Relaxed surfaces of GaBe2F7 (R-3)

Miller indices refer to the conventional cell with roughly a = 4.8 Å, c = 18.7 Å. A slab's termination, or an adsorbate's site, needn't be the most stable one. Unless it was free, the lattice is the bulk crystal's, which may come from another functional.

A (01-12) slab (6 Be, 21 F and 3 Ga atoms), relaxed in r2SCAN:
30
Lattice="4.8542 0 0 0 6.8986 0 0 0 25.7841" pbc="T T F"
F 1.125 1.454 7.946
F 2.24 3.852 8.836
F 3.813 5.976 8.805
F 3.521 1.73 8.869
Be 2.073 2.305 8.947
Ga 0.084 0.573 9.299
Be 2.638 5.207 9.547
F 1.412 6.162 9.484
F 1.253 1.881 10.2
F 4.216 0.32 10.994
F 2.948 4.895 11.054
Be 4.835 0.307 12.408
F 1.446 6.695 12.386
F 0.915 4.117 12.534
F 0 1.741 12.892
Ga 2.427 5.191 12.892
F 3.939 6.265 13.25
Be 0.019 3.176 13.376
F 3.408 3.687 13.398
F 1.907 5.487 14.73
F 0.638 3.163 14.79
F 3.601 1.602 15.584
Be 2.216 5.175 16.238
F 3.443 4.219 16.3
Ga 4.77 2.91 16.485
Be 2.781 1.178 16.837
F 1.333 1.753 16.915
F 2.614 6.53 16.948
F 1.041 4.406 16.979
F 3.729 2.029 17.839

A (01-15) slab (16 Be, 56 F and 8 Ga atoms), relaxed in r2SCAN with the first 34 atoms held:
80
Lattice="9.7322 0 0 -2.4211 9.4016 0 0 0 25.1868" pbc="T T F"
F 4.874 2.816 10.542
F 3.663 7.517 10.542
Be 3.487 3.404 10.923
Be 2.277 8.105 10.923
F 4.83 0.233 11.16
Ga 6.148 1.583 11.188
F 7.466 2.933 11.215
F 3.62 4.934 11.16
Ga 4.938 6.284 11.188
F 6.256 7.634 11.215
Be 7.599 4.463 11.452
Be 6.388 9.164 11.452
F 7.423 0.35 11.833
F 6.212 5.051 11.833
F 2.973 2.721 12.22
F 1.762 7.422 12.22
F 0.072 0.018 12.593
F -1.139 4.719 12.593
F 5.692 2.017 12.967
F 4.482 6.717 12.967
F 1.242 4.387 13.354
F 0.032 9.088 13.354
Be 1.066 0.275 13.735
Be -0.144 4.975 13.735
F 1.199 1.804 13.972
Ga 2.517 3.154 13.999
F 3.835 4.504 14.027
F -0.012 6.505 13.972
Ga 1.306 7.855 13.999
F 2.624 9.205 14.027
Be 5.178 1.333 14.264
Be 3.967 6.034 14.264
F 3.791 1.921 14.645
F 2.58 6.622 14.645
F 6.451 1.359 6.925
F 8.802 0.735 7.717
F 0.736 3.727 7.748
F 7.52 5.421 7.702
F -0.538 8.46 7.746
Be 7.354 1.5 8.014
F 7.877 3.014 8.294
F 6.63 7.707 8.288
Be 6.569 6.246 8.491
Ga -0.78 4.442 8.646
F 0.104 6.104 8.615
Ga -2.019 9.265 8.648
F 1.428 1.426 8.712
Be 1.306 2.931 9.006
Be 0.037 7.619 8.982
F 6.719 1.106 9.448
F 5.461 5.79 9.382
F 2.634 3.315 9.642
F 1.368 7.938 9.672
F -1.108 8.071 9.936
F 0.184 3.446 9.981
F 7.994 5.176 10.132
F 9.287 0.473 10.197
F -0.622 4.264 14.989
F -1.75 8.964 15.055
F 8.481 1.292 15.206
F 7.352 6.068 15.251
F 6.031 1.423 15.545
F 4.876 6.202 15.514
F 1.946 3.631 15.739
F 0.783 8.349 15.804
Be 7.359 1.806 16.18
Be 6.206 6.52 16.204
Ga 9.445 0.296 16.541
F 7.237 3.311 16.475
Ga 8.263 4.874 16.539
F 6.14 8.035 16.572
Be -0.325 7.893 16.696
F 0.788 1.724 16.893
F -0.386 6.433 16.899
Be 1.311 3.238 17.172
F 7.929 1.01 17.439
F 6.781 5.679 17.441
F -0.137 4.002 17.469
F -1.276 8.718 17.485
F 2.214 3.378 18.262

A (02-21) slab (20 Be, 70 F and 10 Ga atoms), relaxed in r2SCAN:
100
Lattice="9.7083 0 0 -2.4271 12.685 0 0 0 24.4002" pbc="T T F"
F 7.4 6.011 6.123
F 2.167 6.699 6.191
F 5.145 0.045 6.375
F 9.539 0.735 6.701
Be 8.157 6.212 7.271
Be 2.994 6.605 7.303
F -0.6 7.356 7.586
F 4.08 7.593 7.744
Ga 2.834 12.532 8.074
F 7.117 0.461 8.219
F 5.888 10.951 8.196
Ga 6.591 12.669 8.151
F 1.088 11.728 8.306
F 2.864 5.521 8.401
F 7.992 5.359 8.557
F -1.456 11.79 8.701
F -0.143 9.53 8.819
Be -0.065 7.992 8.9
F 6.253 7.191 9.005
F 3.455 11.065 9.044
Be 4.816 7.75 9.097
Be -0.105 11.087 9.06
F 1.406 7.476 9.179
F 4.73 1.103 9.328
Be 4.914 10.647 9.365
F 4.942 9.172 9.623
F 9.175 1.037 9.668
Ga 2.361 6.092 10.132
Ga 7.322 6.13 10.145
F -0.973 7.412 10.051
F 5.842 4.945 10.245
F 0.886 4.952 10.175
F 3.955 7.078 10.192
F 0.154 11.23 10.614
F 5.467 11.402 10.606
Be 4.96 1.319 10.857
F 3.379 4.774 11.044
Be -0.02 1.337 11.1
F 6.39 0.806 11.163
F 4.874 2.803 11.18
F 8.298 4.94 11.204
F 1.416 0.816 11.27
F -0.031 2.854 11.287
Be 4.86 4.333 11.284
Be 0.02 4.374 11.335
F 3.976 0.517 11.734
F 1.805 6.949 11.706
F 6.758 7.03 11.696
F 8.78 0.675 12.178
F 3.355 11.082 12.222
Ga 0 12.221 12.2
Ga 4.854 12.221 12.2
F 5.377 4.727 12.704
F 0.622 4.807 12.694
F -1.549 11.239 12.667
Be 2.407 7.382 13.065
Be 7.275 7.423 13.116
F 2.458 8.902 13.113
F 1.011 10.941 13.13
F 3.837 6.817 13.197
F 7.262 8.953 13.22
F 5.745 10.95 13.237
Be 2.447 10.419 13.3
F -0.952 6.983 13.356
Be 7.176 10.437 13.543
F 6.668 0.354 13.794
F 2.273 0.527 13.786
F 8.18 4.678 14.208
F 1.541 6.804 14.225
F 6.293 6.812 14.155
F 3.4 4.344 14.349
Ga 4.814 5.627 14.255
Ga 0.066 5.664 14.268
F 2.961 10.72 14.732
F 7.193 2.584 14.777
Be 7.221 1.11 15.035
F 7.406 10.653 15.073
F 1.021 4.28 15.221
Be 2.532 0.669 15.34
Be 7.319 4.006 15.303
F 8.68 0.691 15.356
F 5.882 4.566 15.395
Be 2.492 3.764 15.501
F 2.57 2.226 15.581
F 1.456 12.652 15.699
F 4.143 6.397 15.843
F -0.437 6.235 15.999
F 1.339 0.028 16.094
F 6.248 0.805 16.205
F 5.019 11.295 16.181
Ga 3.118 11.772 16.249
Ga 6.874 11.91 16.326
F 8.055 4.163 16.656
F 3.027 4.4 16.814
Be -0.567 5.151 17.097
Be 3.978 5.544 17.129
F 2.597 11.021 17.699
F 6.99 11.711 18.025
F 0.26 5.057 18.209
F 4.736 5.745 18.277

A (0001) slab (12 Be, 42 F and 6 Ga atoms), relaxed in r2SCAN:
60
Lattice="4.8542 0 0 0 8.4077 0 0 0 32.851" pbc="T T F"
F 4.827 0.026 6.95
Be 4.85 0.029 8.361
Be 2.449 4.205 8.931
F 2.966 2.833 8.992
F 0.996 4.464 8.996
F 3.371 5.362 9.001
F 3.414 0.169 9.098
F 0.89 1.166 9.074
F 0.58 7.076 9.059
Ga 2.409 1.328 10.108
Ga 0.033 5.705 10.13
F 3.902 1.708 11.225
F 1.451 2.608 11.172
F 4.335 4.205 11.15
F 1.575 5.838 11.212
F 3.903 6.805 11.282
F 1.887 8.368 11.307
Be 0.003 2.825 11.701
Be 2.444 7.01 11.778
F 0.015 2.853 13.243
F 2.421 6.96 13.305
Be 0.006 2.812 14.784
Be 2.423 7 14.835
F 0.519 1.433 15.297
F 3.414 3.038 15.311
F 0.924 3.951 15.313
F 0.971 7.216 15.338
F 3.334 8.151 15.338
F 2.974 5.651 15.36
Ga 0 0 16.426
Ga 2.427 4.204 16.426
F 1.52 0.257 17.513
F 3.884 1.192 17.513
F 1.88 2.757 17.491
F 3.93 4.457 17.538
F 1.44 5.369 17.54
F 4.335 6.975 17.554
Be 2.431 1.408 18.016
Be 4.849 5.596 18.067
F 2.433 1.447 19.546
F 4.839 5.555 19.608
Be 2.41 1.397 21.073
Be 4.851 5.582 21.15
F 2.967 0.04 21.544
F 0.951 1.603 21.569
F 3.279 2.569 21.639
F 0.953 6.7 21.626
F 0.519 4.203 21.701
F 3.404 5.799 21.679
Ga 4.821 2.703 22.721
Ga 2.445 7.079 22.743
F 4.274 1.332 23.792
F 3.964 7.241 23.777
F 1.441 8.239 23.753
F 1.483 3.046 23.85
F 3.858 3.943 23.855
Be 2.405 4.202 23.92
F 1.888 5.575 23.859
Be 0.004 8.379 24.49
F 0.027 8.381 25.901

A (01-12) slab (12 Be, 42 F and 6 Ga atoms), relaxed in r2SCAN:
60
Lattice="6.8986 0 0 0 9.7083 0 0 0 25.7841" pbc="T T F"
F 1.457 3.737 7.944
F 1.457 8.589 7.944
F 5.976 1.047 8.803
F 3.853 2.622 8.836
F 5.977 5.901 8.803
F 3.854 7.476 8.835
F 1.731 1.34 8.867
Be 2.307 2.788 8.946
F 1.732 6.194 8.871
Be 2.308 7.642 8.947
Ga 0.574 4.777 9.296
Ga 0.574 9.631 9.296
Be 5.208 2.222 9.546
F 6.164 3.448 9.483
Be 5.209 7.077 9.546
F 6.165 8.302 9.483
F 1.88 3.606 10.199
F 1.882 8.462 10.199
F 0.319 0.64 10.993
F 0.318 5.494 10.994
F 4.895 1.91 11.052
F 4.895 6.765 11.052
Be 0.307 0.02 12.406
F 6.694 3.408 12.386
Be 0.307 4.874 12.407
F 6.694 8.263 12.385
F 4.118 3.94 12.535
F 4.117 8.794 12.535
F 1.741 0 12.892
Ga 5.191 2.427 12.892
F 1.741 4.854 12.892
Ga 5.191 7.281 12.892
F 6.264 0.914 13.249
F 6.264 5.768 13.249
F 3.687 1.445 13.399
Be 3.176 4.835 13.377
F 3.688 6.3 13.398
Be 3.176 9.688 13.378
F 5.486 2.944 14.732
F 5.486 7.798 14.732
F 3.165 4.215 14.79
F 3.164 9.068 14.791
F 1.601 1.246 15.585
F 1.603 6.103 15.585
Be 5.173 2.632 16.238
Be 5.173 7.486 16.238
F 4.217 1.406 16.301
F 4.217 6.261 16.301
Ga 2.909 0.077 16.489
Ga 2.909 4.931 16.488
Be 1.175 2.066 16.837
Be 1.176 6.92 16.838
F 6.528 2.232 16.949
F 1.751 3.514 16.914
F 6.528 7.086 16.949
F 1.752 8.369 16.917
F 4.404 3.807 16.981
F 4.406 8.662 16.981
F 2.026 1.119 17.84
F 2.026 5.972 17.84
